Relaxed crystal structures

Ca3SnSe4 (P4/mmm), relaxed in r2SCAN+rVV10:
{"group": "P4/mmm", "cell": {"a": 4.193, "c": 11.908}, "sites": [["Ca", "1a", 0, 0, 0], ["Ca", "2h", 0.5, 0.5, 0.2494], ["Sn", "1b", 0, 0, 0.5], ["Se", "1c", 0.5, 0.5, 0], ["Se", "1d", 0.5, 0.5, 0.5], ["Se", "2g", 0, 0, 0.2478]]}

Ca3SnSe4 (R-3m), relaxed in r2SCAN+rVV10:
{"group": "R-3m", "cell": {"a": 4.193, "c": 41.415}, "sites": [["Sn", "3a", 0, 0, 0], ["Ca", "3b", 0, 0, 0.5], ["Ca", "6c", 0, 0, 0.2488], ["Se", "6c", 0, 0, 0.1256], ["Se", "6c", 0, 0, 0.377]]}

Ga3AlSe4 (P63mc), relaxed in r2SCAN+rVV10:
{"group": "P6_3mc", "cell": {"a": 3.752, "c": 32.324}, "sites": [["Ga", "2a", 0, 0, 0], ["Ga", "2a", 0, 0, 0.0752], ["Ga", "2b", "1/3", "2/3", 0.2487], ["Al", "2b", "1/3", "2/3", 0.3257], ["Se", "2a", 0, 0, 0.2125], ["Se", "2a", 0, 0, 0.3607], ["Se", "2b", "1/3", "2/3", 0.464], ["Se", "2b", "1/3", "2/3", 0.6109]]}

Hg3BeSe4 (I-42m), relaxed in r2SCAN+rVV10:
{"group": "I-42m", "cell": {"a": 5.894, "c": 11.666}, "sites": [["Hg", "2a", 0, 0, 0], ["Hg", "4d", 0, 0.5, 0.25], ["Be", "2b", 0, 0, 0.5], ["Se", "8i", 0.2191, 0.2191, 0.3886]]}

Tl3NbSe4 (I-43m), relaxed in r2SCAN+rVV10:
{"group": "I-43m", "cell": {"a": 7.858}, "sites": [["Tl", "6b", 0, 0.5, 0.5], ["Nb", "2a", 0, 0, 0], ["Se", "8c", 0.1768, 0.1768, 0.1768]]}

Cd3ZnSe4 (P-43m), relaxed in r2SCAN+rVV10:
{"group": "P-43m", "cell": {"a": 5.984}, "sites": [["Cd", "3c", 0, 0.5, 0.5], ["Zn", "1a", 0, 0, 0], ["Se", "4e", 0.2376, 0.2376, 0.2376]]}

Cd3ZnSe4 (I-42m), relaxed in r2SCAN+rVV10:
{"group": "I-42m", "cell": {"a": 5.988, "c": 11.938}, "sites": [["Zn", "2a", 0, 0, 0], ["Cd", "2b", 0, 0, 0.5], ["Cd", "4d", 0, 0.5, 0.25], ["Se", "8i", 0.2361, 0.2361, 0.1189]]}
